Relaxed point defects in Ba3As4 (Fdd2)

Each is one defect in a periodic cell, named by the atoms that it adds and removes. Nearby atoms may have rearranged, and its site needn't be the most stable one. Unless it was free, the lattice is the bulk crystal's, which may come from another functional.

One As vacancy (As71Ba54, charge +1), relaxed in r2SCAN+rVV10:
125
Lattice="-7.7098 -9.4108 -12.6208 -7.7098 9.4108 -12.6208 7.7098 0 -15.7761" pbc="T T T"
As -8.991 0.009 -37.911
As -6.424 0.029 -37.908
Ba -7.718 -0.01 -34.736
Ba -3.846 -1.552 -33.227
As -5.264 1.48 -33.161
Ba -3.898 4.669 -33.195
As -9.006 -0.005 -31.606
As -6.438 -0.003 -31.593
Ba -3.899 1.57 -30.061
Ba -3.863 -4.733 -30.01
As -2.494 -1.464 -30.044
As -5.148 4.73 -30.032
As -2.589 4.71 -30.036
As -1.306 0.01 -28.463
As -1.326 -6.168 -28.415
As -6.317 -3.22 -28.445
Ba -7.716 0.005 -28.432
As -5.118 -4.681 -26.872
As -2.533 -4.688 -26.86
As -10.181 -1.488 -26.865
Ba -3.842 -1.546 -26.907
As -5.234 1.494 -26.861
Ba -11.585 1.554 -26.899
Ba -3.866 4.719 -26.855
As -2.475 7.942 -26.86
Ba -0.004 -6.285 -25.303
Ba -7.695 -3.158 -25.326
As -8.993 -0.008 -25.298
As -6.427 0.013 -25.292
Ba -0.084 0.251 -25.307
Ba -7.74 3.153 -25.322
As -1.405 3.243 -25.289
Ba 0.015 6.266 -25.323
As 2.59 -4.582 -23.828
As -2.32 -1.57 -23.803
Ba -3.862 -4.72 -23.703
Ba -11.542 -1.545 -23.74
As -12.953 1.507 -23.712
Ba -3.872 1.529 -23.748
As 2.493 1.481 -23.728
As -5.145 4.703 -23.71
As -2.589 4.701 -23.701
Ba -3.844 7.861 -23.743
As -1.243 -0.06 -22.179
As 1.302 -0.045 -22.204
Ba -0.024 3.152 -22.158
As -1.382 -6.195 -22.143
As -6.32 -3.208 -22.145
Ba 0.072 -3.219 -22.107
Ba -7.73 0.01 -22.126
As -9.151 3.241 -22.129
As 1.369 6.181 -22.136
Ba -3.881 -7.86 -20.599
As -5.136 -4.684 -20.568
As -2.571 -4.714 -20.568
Ba -3.819 -1.556 -20.623
As -10.199 -1.473 -20.56
As -5.236 1.48 -20.576
Ba -11.614 1.599 -20.562
Ba 3.83 1.553 -20.6
As 2.567 4.713 -20.561
As -2.485 7.923 -20.554
As -10.312 4.721 -20.529
Ba -3.865 4.706 -20.541
Ba -0.033 -6.265 -18.998
As -9.102 -6.194 -18.978
As 1.368 -3.207 -18.98
Ba -7.702 -3.148 -19.026
As -8.995 -0.001 -18.998
As -6.423 0.005 -18.998
Ba 0.003 0.007 -18.98
Ba -7.727 3.153 -19.026
As -1.388 3.212 -18.983
As -6.334 6.193 -18.973
Ba 0.008 6.257 -19.012
Ba -3.878 1.548 -17.45
As -5.231 -7.922 -17.399
As -10.287 -4.71 -17.406
Ba -3.856 -4.701 -17.394
As -2.467 -1.49 -17.418
Ba 3.874 -1.547 -17.44
As 2.47 1.491 -17.4
As -5.143 4.712 -17.405
As -2.578 4.694 -17.41
Ba -3.834 7.851 -17.43
Ba -7.725 -6.261 -15.876
Ba 0.011 -3.151 -15.856
Ba -0.03 3.157 -15.857
Ba -7.699 6.262 -15.864
As -1.395 -6.182 -15.806
As -6.33 -3.21 -15.841
Ba -7.727 0.038 -15.833
As -1.287 -0.003 -15.845
As 1.279 0.016 -15.825
As -9.116 3.227 -15.833
Ba -3.842 -1.551 -14.3
Ba 3.839 1.564 -14.276
As -5.157 -4.685 -14.238
As -2.585 -4.702 -14.237
As -5.25 1.468 -14.234
Ba -3.856 4.706 -14.238
Ba -7.787 -3.107 -12.853
As 1.373 -3.222 -12.655
As -6.452 -0.001 -12.663
Ba -0.026 -0.011 -12.661
Ba -7.732 3.178 -12.734
As -1.389 3.212 -12.666
As -6.326 6.202 -12.668
Ba -3.837 -4.7 -11.07
As -2.52 -1.507 -11.075
As 2.444 1.481 -11.097
Ba -3.877 1.556 -11.138
As -5.144 4.718 -11.098
As -2.579 4.699 -11.1
Ba -0.028 3.159 -9.55
Ba 0.008 -3.156 -9.539
As -1.301 -0.002 -9.52
As 1.26 0.007 -9.523
Ba -3.754 -1.534 -7.891
Ba -3.856 4.712 -7.928
Ba 0.009 0.008 -6.345
As -2.469 -1.476 -4.78
As -1.28 0.004 -3.21
As 1.285 0.014 -3.205
Ba 0.008 0 -0.034

One As vacancy (As71Ba54, charge -1), relaxed in r2SCAN+rVV10:
125
Lattice="-7.7098 -9.4108 -12.6208 -7.7098 9.4108 -12.6208 7.7098 0 -15.7761" pbc="T T T"
As -8.993 -0.012 -37.921
As -6.428 -0.003 -37.917
Ba -7.703 -0.014 -34.742
Ba -3.827 -1.565 -33.183
As -5.23 1.479 -33.172
Ba -3.86 4.696 -33.164
As -8.997 -0.007 -31.608
As -6.424 0.007 -31.599
Ba -3.878 -4.698 -30.015
As -2.547 -1.55 -30.04
Ba -3.844 1.511 -30.009
As -5.127 4.703 -30.034
As -2.556 4.682 -30.019
As -1.395 -6.189 -28.446
As -6.385 -3.248 -28.434
As -1.319 -0.138 -28.424
Ba -7.727 0.003 -28.426
As -9.101 3.214 -28.445
As -5.172 -4.721 -26.879
As -2.598 -4.719 -26.868
As -10.203 -1.477 -26.86
Ba -3.879 -1.54 -26.943
As -5.279 1.505 -26.853
Ba -11.592 1.563 -26.904
Ba -3.852 4.687 -26.863
As -2.476 7.921 -26.874
Ba 0.013 6.23 -25.361
Ba -0.029 -6.262 -25.332
As 1.368 -3.208 -25.323
Ba -7.701 -3.131 -25.322
As -9.024 0.014 -25.282
As -6.459 0.025 -25.284
Ba -0.114 -0.041 -25.343
Ba -7.745 3.162 -25.319
As -1.389 3.2 -25.295
Ba -11.56 -1.579 -23.759
As 2.423 1.475 -23.819
Ba -3.875 -4.703 -23.7
As 2.566 -4.681 -23.734
As -2.504 -1.505 -23.704
As -12.948 1.478 -23.712
Ba -3.895 1.545 -23.748
As -5.14 4.717 -23.722
As -2.573 4.693 -23.732
Ba -3.826 7.849 -23.749
Ba 0.011 -3.158 -22.177
As -1.294 -0.014 -22.157
As 1.267 0.011 -22.204
Ba -0.027 3.144 -22.197
As 1.383 6.188 -22.156
Ba -7.689 6.251 -22.172
As -1.392 -6.195 -22.14
As -6.335 -3.213 -22.113
Ba -7.724 -0.005 -22.103
As -9.099 3.217 -22.121
Ba -3.874 -7.86 -20.595
As -2.575 -4.713 -20.558
Ba -3.843 -1.546 -20.575
Ba -11.585 1.543 -20.586
As -5.249 1.485 -20.557
Ba 3.82 1.534 -20.637
As -10.289 4.704 -20.56
Ba -3.857 4.694 -20.555
As 2.559 4.698 -20.584
As -2.48 7.928 -20.562
As -5.142 -4.695 -20.548
As -10.185 -1.484 -20.532
Ba -0.015 -6.262 -19.014
As -9.09 -6.204 -18.984
As 1.385 -3.226 -18.99
Ba -7.701 -3.146 -18.989
As -6.431 0.023 -18.951
Ba 0.008 0.005 -18.993
Ba -7.722 3.157 -19.002
As -1.375 3.216 -18.995
As -6.323 6.21 -18.999
Ba 0.016 6.256 -19.033
As -8.989 -0.001 -18.945
Ba 3.883 -1.571 -17.451
As -5.242 -7.914 -17.404
As -10.296 -4.734 -17.413
Ba -3.855 -4.692 -17.381
As -2.443 -1.509 -17.419
As 2.487 1.474 -17.425
Ba -3.876 1.558 -17.383
As -5.129 4.732 -17.429
As -2.558 4.714 -17.435
Ba -3.832 7.859 -17.43
Ba -7.735 -6.242 -15.853
Ba 0.036 -3.172 -15.874
As -1.248 -0.024 -15.854
Ba -0.024 3.129 -15.875
Ba -7.683 6.247 -15.863
As -6.315 -3.183 -15.786
As 1.31 -0.014 -15.849
As -9.095 3.213 -15.83
Ba -7.658 0.032 -15.657
As -2.563 -4.695 -14.254
Ba -3.806 -1.493 -14.301
As -5.094 1.502 -14.262
Ba 3.835 1.548 -14.294
Ba -3.853 4.602 -14.264
As -5.124 -4.675 -14.231
Ba -7.65 2.981 -12.778
Ba -7.736 -3.157 -12.709
As 1.388 -3.216 -12.68
Ba 0.016 -0.007 -12.673
As -6.349 6.127 -12.692
Ba -7.706 9.397 -12.661
As -1.301 3.242 -12.637
Ba -3.834 1.542 -11.267
Ba -3.855 -4.72 -11.083
As -2.464 -1.513 -11.109
As 2.478 1.479 -11.094
As -5.135 4.684 -11.108
As -2.562 4.702 -11.103
As -1.288 -0.007 -9.541
As 1.281 0 -9.528
Ba -0.017 3.152 -9.54
Ba -3.845 -1.543 -8.001
Ba -3.855 4.693 -7.942
Ba 0.002 -0.005 -6.355
As -2.468 -1.494 -4.795
As -1.292 -0.002 -3.22
As 1.275 0.019 -3.212
